Relaxed surfaces of Zr2CN (P63/mmc)

Miller indices refer to the conventional cell with roughly a = 3.2 Å, c = 11.0 Å. A slab's termination, or an adsorbate's site, needn't be the most stable one. Unless it was free, the lattice is the bulk crystal's, which may come from another functional.

A (10-10) slab (8 C, 8 N and 16 Zr atoms), relaxed in r2SCAN:
32
Lattice="3.2788 0 0 0 11.0979 0 0 0 27.3046" pbc="T T F"
C 1.639 2.774 7.826
Zr 0 1.362 8.508
Zr 0 4.187 8.508
N 1.639 0.035 9.458
N 1.639 5.514 9.458
C 0 2.774 10.366
Zr 0 6.753 10.434
Zr 0 9.894 10.434
C 1.639 8.323 11.033
Zr 1.639 1.357 11.355
Zr 1.639 4.192 11.355
N 0 5.559 12.207
N 0 11.088 12.207
C 1.639 2.774 13.225
Zr 1.639 6.862 13.206
Zr 1.639 9.785 13.206
Zr 0 1.313 14.098
Zr 0 4.236 14.098
C 0 8.323 14.079
N 1.639 0.01 15.098
N 1.639 5.539 15.098
Zr 0 6.906 15.949
Zr 0 9.741 15.949
C 0 2.774 16.271
Zr 1.639 1.204 16.871
Zr 1.639 4.345 16.871
C 1.639 8.323 16.938
N 0 5.584 17.847
N 0 11.063 17.847
Zr 1.639 6.911 18.797
Zr 1.639 9.736 18.797
C 0 8.323 19.478

A (10-12) slab (10 C, 10 N and 20 Zr atoms), relaxed in r2SCAN:
40
Lattice="3.2788 0 0 0 12.4665 0 0 0 27.2675" pbc="T T F"
Zr 1.639 5.472 7.661
C 0 0.594 8.429
Zr 1.639 11.448 8.505
C 0 6.633 8.621
N 0 9.864 8.675
N 1.639 3.862 8.809
Zr 1.639 8.318 8.93
Zr 1.639 1.706 9.428
Zr 0 4.366 10.181
C 1.639 11.874 10.705
Zr 0 10.177 11.008
N 0 2.413 11.087
N 1.639 8.566 11.065
Zr 0 7.002 11.447
C 1.639 5.315 11.546
Zr 0 0.362 12.085
Zr 1.639 3.058 12.655
C 0 10.657 13.23
Zr 1.639 8.888 13.432
N 1.639 1.059 13.634
N 0 7.292 13.634
Zr 1.639 5.697 13.835
C 0 3.928 14.038
Zr 1.639 11.527 14.613
Zr 0 1.756 15.182
C 1.639 9.27 15.721
Zr 0 7.583 15.821
N 1.639 6.019 16.203
N 0 12.172 16.18
Zr 0 4.407 16.259
C 1.639 2.71 16.563
Zr 0 10.218 17.086
Zr 1.639 0.412 17.84
Zr 1.639 6.267 18.337
N 1.639 10.723 18.458
N 0 4.721 18.592
C 0 7.952 18.647
C 0 1.525 18.839
Zr 1.639 3.137 18.762
Zr 1.639 9.113 19.607

A (10-11) slab (8 C, 8 N and 16 Zr atoms), relaxed in r2SCAN with the first 13 atoms held:
32
Lattice="3.2788 0 0 1.6394 11.4554 0 0 0 27.0216" pbc="T T F"
N 3.279 3.968 11.498
C 1.639 1.046 11.727
Zr 1.639 10.869 12.287
Zr 1.639 5.024 12.745
N 3.279 9.344 12.874
Zr 3.279 2.208 13.002
Zr 1.639 7.818 13.46
C 3.279 6.187 14.02
N 1.639 3.264 14.249
C 3.279 0.342 14.478
Zr 3.279 10.165 15.038
Zr 3.279 4.32 15.496
N 1.639 8.64 15.624
Zr 3.279 3.37 7.754
N 1.639 4.469 8.694
C 3.279 1.734 9.038
Zr 1.639 0.125 9.612
Zr 3.279 5.558 10.016
N 1.639 10.113 10.13
Zr 1.639 2.884 10.363
Zr 3.279 8.598 10.807
C 1.639 6.937 10.985
Zr 1.639 1.418 15.984
Zr 3.279 7.126 16.159
C 1.639 5.504 16.774
N 3.279 2.651 16.986
C 3.279 10.898 17.128
Zr 1.639 9.555 17.641
Zr 1.639 3.702 18.263
N 3.279 7.922 18.3
Zr 1.639 6.481 18.893
C 3.279 4.905 19.236

A (20-21) slab (16 C, 16 N and 32 Zr atoms), relaxed in r2SCAN with the first 28 atoms held:
64
Lattice="3.2788 0 0 1.6394 22.3766 0 0 0 28.1957" pbc="T T F"
Zr 1.639 14.59 11.725
C 1.639 1.911 12.011
N 3.279 10.288 12.129
C 1.639 18.664 12.246
Zr 1.639 5.985 12.532
Zr 3.279 0.361 12.767
N 3.279 15.792 12.833
Zr 1.639 8.846 12.898
Zr 3.279 3.222 13.133
C 1.639 12.919 13.42
N 3.279 21.296 13.537
C 3.279 7.295 13.654
Zr 1.639 16.993 13.941
N 1.639 4.423 14.241
Zr 3.279 11.369 14.175
Zr 1.639 19.854 14.307
Zr 3.279 14.23 14.541
C 3.279 1.551 14.828
N 1.639 9.927 14.945
C 3.279 18.303 15.063
Zr 3.279 5.625 15.349
Zr 1.639 0.001 15.584
N 1.639 15.431 15.649
Zr 3.279 8.485 15.715
Zr 1.639 2.861 15.95
C 3.279 12.559 16.236
N 1.639 20.935 16.353
C 1.639 6.935 16.471
Zr 3.279 3.72 7.798
C 1.639 13.662 8.115
N 1.639 4.935 8.6
Zr 3.279 12.15 8.637
Zr 3.279 14.976 8.931
C 3.279 2.263 9.276
N 1.639 10.712 9.381
Zr 3.279 6.191 9.761
Zr 1.639 0.736 10.04
N 1.639 16.168 10.08
Zr 3.279 9.325 10.184
Zr 1.639 3.57 10.451
C 1.639 7.68 10.537
C 3.279 13.297 10.617
N 1.639 21.687 10.736
Zr 3.279 17.247 11.23
N 3.279 4.827 11.438
Zr 1.639 11.749 11.45
Zr 3.279 20.31 11.589
Zr 3.279 16.688 16.682
Zr 1.639 10.912 16.861
N 3.279 4.129 16.976
Zr 3.279 19.521 17.102
Zr 1.639 14.013 17.257
C 1.639 0.944 17.544
N 3.279 9.567 17.71
C 1.639 17.966 17.86
Zr 1.639 5.268 18.139
Zr 1.639 22.105 18.263
N 3.279 15.111 18.384
Zr 1.639 8.096 18.483
C 3.279 6.597 18.975
N 3.279 20.524 19.094
Zr 1.639 16.337 19.499
Zr 1.639 19.164 19.886
C 3.279 17.646 20.368
